Relaxed structures from a DFT study of interstitial O at the coincidence interface of NiAl(110) with O-terminated α-quartz SiO2(0001)

They can include metastable forms and reference structures, such as a clean host or a free molecule. Learned potentials proposed many of the starting structures, and made any amorphous part.

A periodic cell (Al92Ni92O97Si40), relaxed in r2SCAN with the first 54 atoms held:
321
Lattice="8.5906 0 0 0 20.2483 0 -0.2055 -1.1179 22.9978" pbc="T T T"
Al 0.323 1.729 0.011
Al 5.979 9.548 0.025
Al 0.394 13.598 -0.001
Ni 4.376 11.595 0.145
Ni 4.623 15.631 0.084
Ni 7.573 15.771 0.084
Al 6.074 5.73 0.183
Ni 1.766 19.882 0.2
Ni 4.412 19.917 0.238
Ni 7.407 20.069 0.189
Ni 7.306 3.6 0.286
Ni 2.131 4.267 0.263
Ni 1.568 7.398 0.301
Ni 7.726 11.599 0.334
Ni 4.506 3.777 0.377
Ni 7.671 7.635 0.387
Ni 3.167 9.546 0.438
Ni 1.755 11.624 0.533
O 2.204 10.683 20.132
Si 1.721 12.199 20.113
Si 6.151 -0.818 20.418
Si 1.805 7.101 20.401
Si 5.924 9.851 20.381
Si 6.051 14.707 20.443
Si 1.688 17.089 20.406
Si 5.831 4.633 20.533
Si 1.35 2.234 20.606
O 5.475 0.411 21.19
O 1.165 8.38 21.202
O 6.087 8.532 21.294
O 2.344 15.921 21.348
O 1.01 3.581 21.419
O 5.422 11.062 21.354
O 6.557 13.489 21.383
O 5.229 15.69 21.448
O 6.41 18.176 21.432
O 2.326 6.003 21.451
Al 2.36 9.73 21.535
O 0.728 17.831 21.503
O 6.87 3.853 21.569
O 1.46 12.817 21.64
O 1.416 0.973 21.668
O 4.889 5.296 21.715
Al -0.101 4.444 22.546
Al 3.287 5 22.596
Al 5.874 12.322 22.563
Al 5.809 16.915 22.613
Al 5.644 0.659 22.918
Al 0.334 8.46 22.94
Al 3.006 16.685 22.894
Al 0.069 16.781 22.876
Al 2.833 0.674 22.972
Al 2.891 12.56 22.989
Ni 1.487 14.754 22.977
Ni 4.702 13.73 1.822
Ni 4.668 17.785 1.831
Ni 7.375 17.81 1.76
Ni 7.43 13.733 1.919
Al 3.179 15.741 1.939
Ni 1.742 17.768 1.901
Ni 7.426 1.65 1.999
Al 0.368 3.655 2.028
Al 0.33 15.731 1.964
Al 6.064 15.755 1.971
Al 0.268 19.819 2.035
Ni 1.726 1.552 2.058
Ni 4.575 1.61 2.069
Ni 4.5 5.672 2.065
Ni 7.56 5.653 2.065
Al 6.012 7.649 2.085
Al 3.204 7.734 2.055
Ni 7.484 9.661 2.057
Al 6.05 11.706 2.066
Ni 1.76 13.704 2.097
Al 3.136 19.811 2.117
Al 6.006 19.86 2.053
Al 3.121 3.592 2.248
Al 6.007 3.662 2.198
Ni 1.774 5.7 2.183
Ni 4.724 9.708 2.191
Al 3.272 11.685 2.249
Al 0.377 7.698 2.265
Ni 1.696 9.72 2.311
Al 0.287 11.713 2.318
Ni 1.756 15.745 3.945
Al 0.263 17.762 3.899
Al 3.211 17.765 3.927
Al 6.043 13.738 4.044
Ni 7.46 15.743 4.001
Ni 4.64 15.759 3.974
Al 6.05 17.78 3.951
Ni 1.693 19.798 4.04
Ni 7.455 19.806 4.049
Al 0.282 1.587 4.069
Al 3.157 1.577 4.122
Al 6.05 1.592 4.101
Ni 7.502 3.617 4.106
Al 0.326 5.64 4.141
Al 6.045 5.632 4.105
Ni 4.614 7.642 4.084
Ni 7.451 7.644 4.104
Al 0.304 13.742 4.11
Al 3.227 13.738 4.072
Ni 4.627 19.801 4.059
Ni 1.684 3.604 4.168
Ni 4.61 3.605 4.16
Al 3.171 5.636 4.165
Ni 1.806 7.676 4.166
Al 0.297 9.694 4.216
Al 3.22 9.689 4.2
Al 6.072 9.68 4.159
Ni 1.781 11.711 4.24
Ni 4.672 11.706 4.216
Ni 7.43 11.733 4.218
Ni 1.724 17.776 5.824
Al 0.363 15.734 6.039
Al 3.155 15.742 6.002
Ni 4.622 17.789 5.996
Ni 7.488 17.753 5.979
Al 3.149 19.818 6.033
Ni 1.676 1.584 6.124
Ni 4.646 1.602 6.125
Al 3.132 3.61 6.138
Ni 4.629 5.593 6.148
Ni 7.505 5.644 6.141
Al 6.041 7.642 6.128
Ni 1.778 13.705 6.148
Ni 4.634 13.732 6.138
Al 6.055 15.752 6.054
Al 0.323 19.796 6.061
Al 6.047 19.808 6.094
Ni 7.501 1.572 6.173
Al 0.312 3.622 6.212
Al 6.095 3.594 6.175
Ni 1.718 5.659 6.182
Al 0.323 7.675 6.157
Al 3.207 7.659 6.155
Ni 1.757 9.71 6.222
Ni 4.646 9.675 6.221
Ni 7.469 9.68 6.168
Al 0.303 11.716 6.244
Al 3.22 11.707 6.217
Al 6.063 11.73 6.245
Ni 7.474 13.738 6.173
Al 3.061 17.779 7.85
Al 0.401 17.751 7.917
Al 3.139 1.591 8.018
Ni 4.504 15.786 7.981
Al 6.081 17.79 8.013
Ni 4.551 3.605 8.092
Al 3.18 5.643 8.124
Al 6.099 5.618 8.106
Ni 1.798 7.683 8.136
Ni 7.451 7.672 8.115
Ni 7.612 15.754 8.055
Ni 4.465 19.788 8.055
Ni 7.59 19.772 8.067
Al 6.09 1.49 8.186
Al 0.329 1.595 8.236
Al 0.294 5.682 8.238
Ni 4.623 7.654 8.155
Al 0.291 9.695 8.193
Al 3.203 9.675 8.197
Al 6.088 9.698 8.169
Al 0.374 13.725 8.165
Al 3.241 13.714 8.183
Ni 1.742 19.834 8.153
Ni 1.759 3.635 8.294
Ni 7.572 3.595 8.281
Ni 1.808 11.721 8.26
Ni 4.647 11.7 8.27
Al 5.976 13.844 8.251
Ni 1.824 15.686 8.259
Ni 7.397 11.791 8.362
Ni 4.427 17.764 9.664
Ni 6.043 15.959 9.832
Ni 7.631 17.853 9.796
Ni 6.082 -0.472 9.89
Ni 4.483 1.64 9.921
Ni 1.762 17.832 9.938
Ni 1.933 1.572 10.046
Al 5.954 3.597 10.038
Ni 1.818 5.661 10.017
Ni 4.667 5.705 9.958
Ni 4.698 9.639 10.023
Ni 1.709 9.696 10.048
Ni 7.498 13.85 9.968
Ni 7.391 5.577 10.149
Ni 0.319 7.616 10.056
Ni 7.466 9.605 10.093
Ni 1.831 13.641 10.098
Ni 7.508 1.747 10.224
Al 6.108 7.656 10.223
Al 0.338 15.868 10.241
Al 0.271 -0.334 10.272
Al 3.255 11.591 10.343
Al 0.311 11.757 10.318
Al 3.324 15.805 10.349
Al 3.151 7.684 10.422
Al 3.279 3.692 10.515
Al 0.466 3.626 10.613
Al 6.037 11.746 10.563
Al 3.453 19.708 10.755
O 4.54 12.335 11.626
O 3.101 14.515 11.628
O 7.628 11.306 11.684
Al 5.792 17.747 11.653
O 5.281 19.55 11.711
Al 5.502 1.079 11.939
O 0.042 15.282 11.902
Al 0.919 8.025 12.204
Al 1.246 18.295 12.168
O 0.291 -0.437 12.25
O 7.189 1.476 12.321
O 3.692 4.105 12.292
O 0.666 4.176 12.336
Al 5.243 5.381 12.293
O 7.051 5.521 12.303
O 2.749 7.952 12.294
Si 3.87 13.481 12.64
O 7.214 17.448 12.626
O 2.79 19.047 12.661
O 4.597 17.11 12.777
O 4.992 6.863 13.136
O 0.444 9.423 13.092
Si 8.053 16.18 13.086
Si 8.34 5.16 13.19
Si 8.112 10.715 13.168
Si 8.194 0.649 13.271
O 4.646 1.739 13.289
Si 3.809 7.814 13.542
O 5.002 14.255 13.503
Si 4.044 3.163 13.577
O 0.821 17.144 13.642
Si 3.881 18.258 13.603
O 0.6 6.596 13.691
O 2.871 12.679 13.666
O 6.751 10.373 13.94
O 0.332 11.944 13.858
O 0.665 1.656 13.954
O 5.252 4.231 14.043
O 4.372 9.252 14.027
O 7.397 15.236 14.215
O 4.841 19.372 14.224
O 7.401 -0.147 14.438
O 7.789 4.571 14.614
O 2.858 3.029 14.652
O 2.977 7.129 14.75
Si 1.71 12.147 14.688
Si 5.985 14.614 14.747
O 3.112 17.552 14.843
Si 5.68 9.655 14.888
Si 1.577 17.276 15.14
Si 6.063 -0.629 15.211
Si 1.656 2.065 15.161
Si 1.444 6.913 15.151
Si 6.325 4.411 15.279
O 2.016 10.737 15.443
O 6.229 13.23 15.544
O 6.292 8.333 15.608
O 2.171 0.676 15.8
O 0.946 8.286 15.842
O 1.491 13.252 15.847
O 5.399 15.718 15.774
O 1.326 15.868 15.804
O 5.28 10.746 15.995
O 6.333 18.242 15.993
O 1.012 18.515 15.989
O 1.387 5.628 16.103
O 5.886 5.725 16.083
O 5.555 0.53 16.189
O 6.237 3.093 16.172
O 0.948 2.962 16.312
Si 1.538 9.646 16.552
Si 5.732 12.148 16.644
Si 6.074 7.196 16.732
Si 1.503 14.577 16.748
Si 1.63 -0.464 16.811
Si 5.799 16.933 16.776
Si 5.687 1.856 17.056
Si 1.207 4.353 17.093
O 2.829 9.259 17.436
O 4.406 12.652 17.401
O 0.36 10.242 17.485
O 0.383 0.126 17.639
O 4.229 2.234 17.642
O 4.766 7.509 17.61
O 2.895 14.744 17.557
O 4.456 17.221 17.639
O 7.401 7.114 17.661
O 6.943 11.933 17.671
O 0.224 14.589 17.733
O 7.08 16.559 17.683
O 2.895 19.351 17.705
O -0.15 4.648 17.935
O 2.534 4.221 18.042
O 6.733 1.548 18.223
Si 3.84 13.754 18.423
Si 3.86 8.553 18.451
Si 8.05 11.124 18.508
Si 8.172 15.808 18.583
Si 3.858 18.395 18.589
Si 7.948 5.998 18.693
Si 8.025 0.769 18.769
Si 3.581 3.194 18.761
O 0.823 16.721 19.083
O 4.806 9.615 19.208
O 5.111 14.429 19.152
O 5.174 19.113 19.16
O 0.357 12.25 19.257
O 0.661 6.549 19.434
O 0.227 1.945 19.52
O 4.836 3.916 19.498
O 2.893 13.128 19.549
O 3.047 7.694 19.56
O 7.321 10.196 19.613
O 6.743 5.659 19.707
O 7.593 -0.408 19.779
O 2.96 17.913 19.839
O 2.785 2.337 19.868
O 7.437 15.335 19.923

A periodic cell (Al92Ni92O97Si40), relaxed in r2SCAN with the first 54 atoms held:
321
Lattice="8.5906 0 0 0 20.2483 0 -0.2055 -1.1179 22.9978" pbc="T T T"
Al 0.323 1.729 0.011
Al 5.979 9.548 0.025
Al 0.394 13.598 -0.001
Ni 4.376 11.595 0.145
Ni 4.623 15.631 0.084
Ni 7.573 15.771 0.084
Al 6.074 5.73 0.183
Ni 1.766 19.882 0.2
Ni 4.412 19.917 0.238
Ni 7.407 20.069 0.189
Ni 7.306 3.6 0.286
Ni 2.131 4.267 0.263
Ni 1.568 7.398 0.301
Ni 7.726 11.599 0.334
Ni 4.506 3.777 0.377
Ni 7.671 7.635 0.387
Ni 3.167 9.546 0.438
Ni 1.755 11.624 0.533
O 2.204 10.683 20.132
Si 1.721 12.199 20.113
Si 6.151 -0.818 20.418
Si 1.805 7.101 20.401
Si 5.924 9.851 20.381
Si 6.051 14.707 20.443
Si 1.688 17.089 20.406
Si 5.831 4.633 20.533
Si 1.35 2.234 20.606
O 5.475 0.411 21.19
O 1.165 8.38 21.202
O 6.087 8.532 21.294
O 2.344 15.921 21.348
O 1.01 3.581 21.419
O 5.422 11.062 21.354
O 6.557 13.489 21.383
O 5.229 15.69 21.448
O 6.41 18.176 21.432
O 2.326 6.003 21.451
Al 2.36 9.73 21.535
O 0.728 17.831 21.503
O 6.87 3.853 21.569
O 1.46 12.817 21.64
O 1.416 0.973 21.668
O 4.889 5.296 21.715
Al -0.101 4.444 22.546
Al 3.287 5 22.596
Al 5.874 12.322 22.563
Al 5.809 16.915 22.613
Al 5.644 0.659 22.918
Al 0.334 8.46 22.94
Al 3.006 16.685 22.894
Al 0.069 16.781 22.876
Al 2.833 0.674 22.972
Al 2.891 12.56 22.989
Ni 1.487 14.754 22.977
Ni 4.698 13.728 1.827
Ni 4.664 17.786 1.834
Ni 7.376 17.806 1.773
Ni 7.428 13.736 1.917
Al 3.177 15.741 1.942
Ni 1.739 17.765 1.903
Ni 7.426 1.648 2.007
Al 0.366 3.651 2.03
Al 0.331 15.73 1.967
Al 6.058 15.755 1.975
Al 0.269 19.817 2.047
Ni 1.722 1.553 2.064
Ni 4.57 1.605 2.076
Ni 4.497 5.671 2.064
Ni 7.561 5.65 2.064
Al 6.014 7.647 2.089
Al 3.201 7.734 2.059
Ni 7.483 9.661 2.063
Al 6.05 11.706 2.07
Ni 1.76 13.702 2.098
Al 3.127 19.808 2.123
Al 6.005 19.858 2.062
Al 3.117 3.588 2.248
Al 6.004 3.656 2.199
Ni 1.771 5.701 2.18
Ni 4.723 9.704 2.198
Al 0.375 7.698 2.269
Ni 1.697 9.719 2.319
Al 0.285 11.712 2.321
Al 3.271 11.682 2.252
Al 0.274 17.761 3.918
Al 3.193 17.763 3.94
Al 6.041 13.736 4.047
Ni 1.756 15.741 3.954
Ni 7.459 15.747 3.994
Ni 4.627 15.757 3.982
Al 6.04 17.781 3.962
Al 0.283 1.583 4.091
Al 3.144 1.572 4.134
Al 6.042 1.586 4.109
Ni 7.502 3.613 4.104
Al 0.328 5.638 4.143
Al 6.042 5.628 4.098
Ni 4.614 7.642 4.087
Ni 7.453 7.639 4.118
Al 0.301 13.741 4.111
Al 3.223 13.734 4.08
Ni 1.69 19.799 4.074
Ni 4.605 19.798 4.067
Ni 7.462 19.8 4.069
Ni 1.685 3.601 4.172
Ni 4.596 3.599 4.159
Al 3.167 5.636 4.163
Ni 1.801 7.674 4.179
Al 0.295 9.688 4.229
Al 3.22 9.686 4.211
Al 6.076 9.677 4.168
Ni 1.777 11.704 4.245
Ni 4.675 11.702 4.22
Ni 7.432 11.73 4.229
Ni 1.728 17.782 5.883
Al 0.362 15.736 6.04
Al 3.145 15.746 6.033
Al 6.042 15.749 6.046
Ni 7.496 17.747 5.98
Ni 4.578 17.786 6
Ni 4.612 1.595 6.138
Ni 4.627 5.59 6.132
Ni 7.496 5.631 6.129
Al 6.033 7.636 6.135
Ni 1.773 13.703 6.149
Al 0.3 19.799 6.111
Al 3.141 19.813 6.078
Al 6.04 19.8 6.081
Ni 1.686 1.576 6.179
Ni 7.488 1.571 6.182
Al 0.309 3.617 6.205
Al 3.13 3.601 6.156
Al 6.077 3.587 6.164
Ni 1.725 5.657 6.182
Al 0.319 7.664 6.191
Al 3.215 7.655 6.172
Ni 1.759 9.694 6.235
Ni 4.656 9.678 6.229
Ni 7.47 9.666 6.198
Al 3.217 11.705 6.221
Ni 4.624 13.735 6.153
Ni 7.475 13.738 6.17
Al 0.306 11.705 6.253
Al 6.066 11.727 6.255
Ni 4.498 15.789 8.026
Ni 7.597 15.757 8.024
Al 0.363 17.768 7.954
Al 3.088 17.79 7.954
Al 6.041 17.757 7.963
Al 3.152 1.573 8.102
Ni 4.552 3.578 8.12
Al 3.196 5.625 8.121
Al 6.081 5.599 8.093
Ni 7.37 7.656 8.146
Ni 4.553 19.782 8.055
Ni 7.479 19.786 8.133
Al 6.051 1.515 8.16
Al 0.292 1.575 8.237
Ni 7.55 3.596 8.25
Al 0.293 5.692 8.222
Ni 1.843 7.675 8.185
Ni 4.64 7.656 8.191
Al 0.304 9.659 8.212
Al 3.219 9.68 8.197
Al 6.081 9.697 8.202
Al 0.373 13.721 8.16
Al 3.228 13.721 8.194
Al 5.977 13.818 8.236
Ni 1.727 19.831 8.222
Ni 1.734 3.625 8.283
Ni 1.807 11.718 8.268
Ni 4.642 11.701 8.269
Ni 1.789 15.702 8.284
Ni 7.422 11.739 8.382
Ni 6.081 15.846 9.844
Ni 4.555 17.761 9.76
Ni 7.48 17.831 9.793
Ni 7.501 13.839 9.943
Ni 4.559 1.58 9.995
Ni 1.831 5.639 9.993
Ni 4.681 5.718 9.966
Ni 0.372 7.606 10.023
Ni 4.687 9.634 10.05
Ni 1.688 17.812 9.953
Ni 1.837 1.588 10.055
Al 5.961 3.587 10.061
Ni 7.38 5.522 10.095
Ni 7.492 9.686 10.126
Ni 1.754 9.752 10.051
Ni 1.818 13.67 10.109
Ni 7.401 1.652 10.154
Ni 5.929 19.729 10.167
Al 0.142 -0.388 10.336
Al 3.282 11.636 10.347
Al 0.324 11.801 10.343
Al 3.3 15.823 10.348
Al 0.256 15.873 10.316
Al 3.3 -0.501 10.434
Al 6.129 7.656 10.414
Al 3.262 3.668 10.484
Al 3.109 7.69 10.456
Al 0.416 3.601 10.603
Al 6.059 11.775 10.57
O 7.643 8.106 11.396
O 4.573 12.36 11.632
O 3.154 14.549 11.647
O 7.65 11.407 11.73
Al 6.004 17.518 11.658
O 0.192 15.345 12.02
Al 5.53 0.897 12.081
Al 1.366 18.362 12.176
O 0.321 -0.428 12.31
O 3.633 4.126 12.27
O 0.659 4.225 12.306
Al 5.211 5.363 12.285
O 7.019 5.514 12.283
O 2.64 7.948 12.294
Al 0.741 8.086 12.264
O 2.915 19.205 12.538
O 7.117 1.446 12.608
Si 3.935 13.521 12.653
O 4.616 17.172 12.693
O 7.238 17.39 12.885
O 4.923 6.865 13.083
O 0.596 9.595 13.08
O 4.471 1.722 13.185
Si 8.31 5.177 13.171
Si 8.159 10.805 13.2
Si 8.206 16.188 13.233
Si 8.277 0.658 13.368
Si 4.025 18.433 13.438
Si 4.002 3.172 13.537
Si 3.754 7.835 13.505
O 5.116 14.284 13.482
O 0.535 6.653 13.681
O 2.933 12.728 13.692
O 0.993 17.235 13.68
O 5.237 19.517 13.732
O 0.786 1.699 13.924
O 0.347 12.042 13.915
O 5.264 4.2 13.974
O 4.386 9.258 13.972
O 6.814 10.348 13.95
O 7.554 15.195 14.343
O 7.645 -0.151 14.643
O 7.781 4.581 14.597
O 2.908 3.092 14.714
O 2.95 7.159 14.74
Si 1.754 12.207 14.709
Si 6.081 14.602 14.762
O 3.295 17.941 14.804
Si 5.691 9.645 14.855
Si 6.157 -0.583 15.095
Si 1.417 6.95 15.143
Si 1.818 17.394 15.135
Si 1.71 2.1 15.181
Si 6.309 4.401 15.237
O 2.036 10.789 15.465
O 6.248 13.201 15.542
O 6.27 8.309 15.578
O 1.73 15.924 15.707
O 2.207 0.703 15.819
O 0.932 8.332 15.824
O 5.438 15.698 15.774
O 1.56 13.315 15.865
O 6.143 18.26 15.85
O 5.464 0.557 15.993
O 5.846 5.709 16.041
O 5.285 10.732 15.97
O 6.223 3.083 16.131
O 1.359 5.658 16.09
O 1.142 18.492 16.087
O 0.954 2.98 16.312
Si 1.544 9.68 16.551
Si 5.725 12.132 16.638
Si 6.052 7.175 16.705
Si 1.589 14.671 16.714
Si 5.754 16.965 16.737
Si 1.7 -0.428 16.856
Si 5.668 1.818 16.97
Si 1.221 4.375 17.084
O 2.827 9.26 17.433
O 4.393 12.656 17.378
O 0.361 10.262 17.488
O 0.208 14.787 17.547
O 4.245 2.21 17.629
O 7.385 7.082 17.627
O 4.755 7.5 17.597
O 4.405 17.228 17.598
O 0.451 0.13 17.688
O 6.919 11.925 17.686
O 2.892 14.762 17.658
O 7.051 16.725 17.674
O 2.972 -0.804 17.758
O -0.126 4.647 17.947
O 2.569 4.232 18.005
O 6.745 1.437 18.088
Si 3.859 8.55 18.444
Si 3.849 13.731 18.444
Si 8.05 11.138 18.513
Si 8.142 15.899 18.528
Si 3.869 18.396 18.596
Si 3.594 3.186 18.738
Si 7.947 5.998 18.687
Si 8.035 0.763 18.766
O 0.802 16.76 19.088
O 4.817 9.605 19.198
O 0.37 12.281 19.233
O 5.119 14.407 19.157
O 5.207 19.072 19.155
O 0.651 6.569 19.429
O 0.181 1.96 19.546
O 4.842 3.896 19.5
O 3.047 7.692 19.556
O 7.331 10.212 19.628
O 2.931 13.092 19.581
O 6.739 5.656 19.699
O 7.592 -0.4 19.784
O 2.763 2.334 19.827
O 7.418 15.32 19.837
O 2.963 17.906 19.833

A periodic cell (Al92Ni92O97Si40), relaxed in r2SCAN with the first 54 atoms held:
321
Lattice="8.5906 0 0 0 20.2483 0 -0.2055 -1.1179 22.9978" pbc="T T T"
Al 0.323 1.729 0.011
Al 5.979 9.548 0.025
Al 0.394 13.598 -0.001
Ni 4.376 11.595 0.145
Ni 4.623 15.631 0.084
Ni 7.573 15.771 0.084
Al 6.074 5.73 0.183
Ni 1.766 19.882 0.2
Ni 4.412 19.917 0.238
Ni 7.407 20.069 0.189
Ni 7.306 3.6 0.286
Ni 2.131 4.267 0.263
Ni 1.568 7.398 0.301
Ni 7.726 11.599 0.334
Ni 4.506 3.777 0.377
Ni 7.671 7.635 0.387
Ni 3.167 9.546 0.438
Ni 1.755 11.624 0.533
O 2.204 10.683 20.132
Si 1.721 12.199 20.113
Si 6.151 -0.818 20.418
Si 1.805 7.101 20.401
Si 5.924 9.851 20.381
Si 6.051 14.707 20.443
Si 1.688 17.089 20.406
Si 5.831 4.633 20.533
Si 1.35 2.234 20.606
O 5.475 0.411 21.19
O 1.165 8.38 21.202
O 6.087 8.532 21.294
O 2.344 15.921 21.348
O 1.01 3.581 21.419
O 5.422 11.062 21.354
O 6.557 13.489 21.383
O 5.229 15.69 21.448
O 6.41 18.176 21.432
O 2.326 6.003 21.451
Al 2.36 9.73 21.535
O 0.728 17.831 21.503
O 6.87 3.853 21.569
O 1.46 12.817 21.64
O 1.416 0.973 21.668
O 4.889 5.296 21.715
Al -0.101 4.444 22.546
Al 3.287 5 22.596
Al 5.874 12.322 22.563
Al 5.809 16.915 22.613
Al 5.644 0.659 22.918
Al 0.334 8.46 22.94
Al 3.006 16.685 22.894
Al 0.069 16.781 22.876
Al 2.833 0.674 22.972
Al 2.891 12.56 22.989
Ni 1.487 14.754 22.977
Ni 4.701 13.736 1.829
Ni 4.662 17.792 1.835
Ni 7.379 17.814 1.77
Ni 7.428 13.738 1.923
Al 3.177 15.746 1.946
Ni 1.739 17.768 1.905
Ni 7.426 1.648 2.004
Al 0.364 3.658 2.03
Ni 7.483 9.664 2.05
Al 0.332 15.734 1.973
Al 6.062 15.762 1.978
Al 0.274 19.82 2.039
Ni 1.723 1.562 2.055
Ni 4.567 1.609 2.07
Ni 4.497 5.673 2.065
Ni 7.56 5.656 2.063
Al 6.011 7.649 2.084
Al 3.201 7.736 2.053
Al 6.049 11.713 2.067
Ni 1.763 13.705 2.099
Al 3.124 19.813 2.119
Al 6.003 19.863 2.054
Al 3.117 3.595 2.248
Al 6.004 3.663 2.2
Ni 1.769 5.703 2.182
Ni 4.728 9.707 2.18
Al 3.277 11.69 2.247
Al 0.375 7.702 2.265
Ni 1.695 9.726 2.308
Al 0.284 11.721 2.317
Al 0.285 17.765 3.922
Al 3.181 17.77 3.946
Ni 1.759 15.737 3.973
Ni 4.631 15.784 3.982
Ni 7.465 15.755 4.008
Al 6.047 17.792 3.956
Ni 4.598 19.805 4.047
Ni 7.47 19.812 4.045
Al 0.286 1.596 4.079
Al 3.141 1.583 4.126
Al 6.039 1.599 4.096
Ni 7.499 3.622 4.107
Al 0.32 5.649 4.141
Al 6.038 5.638 4.104
Ni 4.609 7.65 4.077
Ni 7.447 7.655 4.108
Al 0.295 13.752 4.113
Al 3.246 13.752 4.076
Al 6.039 13.755 4.056
Ni 1.689 19.804 4.07
Ni 1.685 3.617 4.173
Ni 4.593 3.611 4.162
Al 3.166 5.646 4.164
Ni 1.806 7.688 4.165
Al 0.294 9.705 4.207
Al 3.225 9.698 4.191
Al 6.068 9.69 4.152
Ni 1.793 11.72 4.224
Ni 4.676 11.717 4.217
Ni 7.42 11.747 4.215
Ni 1.724 17.791 5.924
Al 3.166 15.766 6.05
Ni 4.576 17.81 5.981
Ni 7.513 17.77 5.966
Al 6.051 19.819 6.041
Ni 4.613 1.62 6.12
Ni 4.61 5.609 6.148
Ni 7.493 5.653 6.139
Al 6.028 7.653 6.119
Ni 1.804 13.729 6.1
Al 0.355 15.753 6.066
Al 6.047 15.764 6.054
Al 0.294 19.814 6.097
Al 3.14 19.832 6.065
Ni 1.678 1.591 6.16
Ni 7.488 1.595 6.155
Al 0.307 3.638 6.205
Al 3.122 3.62 6.159
Al 6.072 3.617 6.164
Ni 1.719 5.675 6.182
Al 0.32 7.684 6.152
Al 3.203 7.67 6.157
Ni 1.764 9.717 6.204
Ni 4.639 9.691 6.218
Ni 7.466 9.686 6.154
Al 0.316 11.727 6.214
Al 3.224 11.724 6.21
Ni 4.646 13.748 6.197
Ni 7.451 13.751 6.197
Al 6.062 11.74 6.253
Al 6.041 17.764 7.911
Ni 4.534 15.792 8.047
Al 0.348 17.796 8.002
Al 3.117 17.827 7.968
Ni 4.604 19.813 7.999
Al 3.149 1.593 8.079
Al 6.051 1.565 8.122
Ni 4.54 3.625 8.124
Al 6.083 5.641 8.103
Al 3.162 5.659 8.143
Ni 1.793 7.698 8.143
Ni 7.431 7.691 8.098
Al 0.423 13.757 8.072
Ni 7.563 15.771 8.069
Ni 7.457 19.814 8.106
Ni 1.703 -0.396 8.181
Al 0.285 1.597 8.217
Al 0.282 5.709 8.227
Ni 4.621 7.679 8.155
Al 0.296 9.693 8.175
Al 3.195 9.683 8.197
Al 6.083 9.73 8.152
Ni 1.818 11.728 8.234
Al 3.224 13.745 8.184
Ni 1.725 3.649 8.302
Ni 7.553 3.635 8.252
Ni 4.623 11.702 8.275
Ni 7.484 11.775 8.294
Ni 1.817 15.765 8.298
Al 6.006 13.795 8.353
Ni 4.641 17.756 9.749
Ni 7.362 17.838 9.784
Ni 1.822 1.615 10.036
Ni 4.574 1.65 9.951
Ni 1.769 5.696 10.027
Ni 4.666 5.737 9.96
Ni 0.278 7.668 10.049
Ni 1.693 9.7 10.044
Ni 4.706 9.693 10.02
Ni 7.881 13.874 10.017
Ni 6.06 15.739 10.012
Ni 1.742 17.896 9.987
Ni 7.379 1.675 10.107
Al 5.973 3.64 10.059
Ni 7.39 5.621 10.139
Ni 7.438 9.683 10.059
Ni 1.794 13.692 10.084
Ni 5.925 -0.462 10.169
Al 3.33 -0.444 10.173
Al 6.108 7.7 10.223
Al 0.087 -0.393 10.345
Al 0.341 11.713 10.33
O 6.033 13.726 10.27
Al 0.312 16.019 10.323
Al 3.152 7.71 10.427
Al 3.19 11.599 10.378
Al 3.32 15.865 10.407
Al 3.246 3.708 10.478
Al 0.386 3.616 10.597
Al 5.939 11.92 10.672
O 7.54 11.453 11.706
O 4.398 12.254 11.739
O 3.113 14.546 11.651
Al 5.983 17.69 11.721
Al 5.543 0.984 12.021
O 0.105 15.387 11.974
Al 0.896 8.09 12.193
Al 1.371 18.411 12.243
O 0.247 -0.422 12.284
O 3.627 4.137 12.258
O 0.635 4.205 12.3
Al 5.241 5.39 12.285
O 7.047 5.59 12.295
O 2.723 7.983 12.302
O 4.51 17.222 12.575
O 7.089 1.479 12.679
Si 3.845 13.511 12.691
O 0.37 9.492 13.044
O 7.156 17.381 12.963
O 2.742 19.189 12.963
O 4.438 1.708 13.144
O 4.954 6.858 13.135
Si 8.33 5.194 13.174
Si 8.05 10.792 13.164
Si 8.152 16.181 13.242
Si 8.244 0.647 13.392
Si 3.996 3.167 13.515
Si 3.784 7.82 13.548
O 5.05 14.263 13.498
Si 3.953 18.34 13.565
O 0.589 6.619 13.691
O 0.945 17.174 13.694
O 2.832 12.787 13.754
O 5.191 19.386 13.841
O 0.783 1.657 13.946
O 5.276 4.18 13.947
O 0.304 11.984 13.876
O 4.357 9.252 14.036
O 6.707 10.418 13.954
O 7.516 15.126 14.302
O 7.627 -0.196 14.65
O 7.781 4.584 14.589
O 2.906 3.087 14.697
Si 1.672 12.178 14.727
O 2.96 7.134 14.759
Si 6.046 14.567 14.761
Si 5.668 9.645 14.897
O 3.352 17.595 14.892
Si 6.147 -0.625 15.139
Si 1.788 17.299 15.148
Si 1.72 2.085 15.182
Si 6.307 4.395 15.222
Si 1.427 6.921 15.156
O 1.996 10.75 15.442
O 6.207 13.161 15.535
O 6.295 8.307 15.575
O 2.243 0.715 15.849
O 0.931 8.301 15.834
O 5.454 15.674 15.788
O 1.521 15.866 15.766
O 1.436 13.237 15.92
O 5.466 0.556 15.994
O 5.836 5.707 16.021
O 6.167 18.257 15.966
O 1.183 18.499 16.023
O 6.216 3.087 16.13
O 1.367 5.641 16.116
O 5.275 10.691 16.05
O 0.956 2.968 16.309
Si 1.531 9.653 16.553
Si 6.059 7.165 16.695
Si 5.716 12.113 16.664
Si 1.729 -0.451 16.839
Si 1.518 14.6 16.757
Si 5.765 16.923 16.777
Si 5.683 1.811 16.968
Si 1.224 4.352 17.096
O 2.823 9.257 17.433
O 4.39 12.633 17.411
O 0.354 10.244 17.493
O 7.389 7.056 17.617
O 4.765 7.506 17.588
O 2.882 14.724 17.612
O 3.004 -0.859 17.724
O 0.484 0.08 17.7
O 4.267 2.191 17.651
O 6.93 11.935 17.694
O 0.193 14.68 17.673
O 7.074 16.66 17.686
O 4.431 17.155 17.671
O 2.574 4.207 18.014
O -0.119 4.625 17.967
O 6.783 1.426 18.062
Si 3.862 8.547 18.44
Si 3.844 13.733 18.445
Si 8.051 11.131 18.515
Si 8.152 15.866 18.57
Si 3.883 18.366 18.605
Si 3.603 3.169 18.747
Si 7.951 5.984 18.688
Si 8.059 0.742 18.755
O 0.818 16.747 19.084
O 4.813 9.603 19.202
O 0.369 12.268 19.241
O 5.122 14.413 19.151
O 5.21 19.069 19.157
O 0.65 6.569 19.43
O 0.199 1.947 19.532
O 4.846 3.893 19.504
O 3.049 7.687 19.553
O 7.329 10.206 19.629
O 2.922 13.112 19.59
O 6.742 5.657 19.703
O 7.594 -0.401 19.788
O 2.775 2.329 19.846
O 2.961 17.919 19.849
O 7.424 15.35 19.901
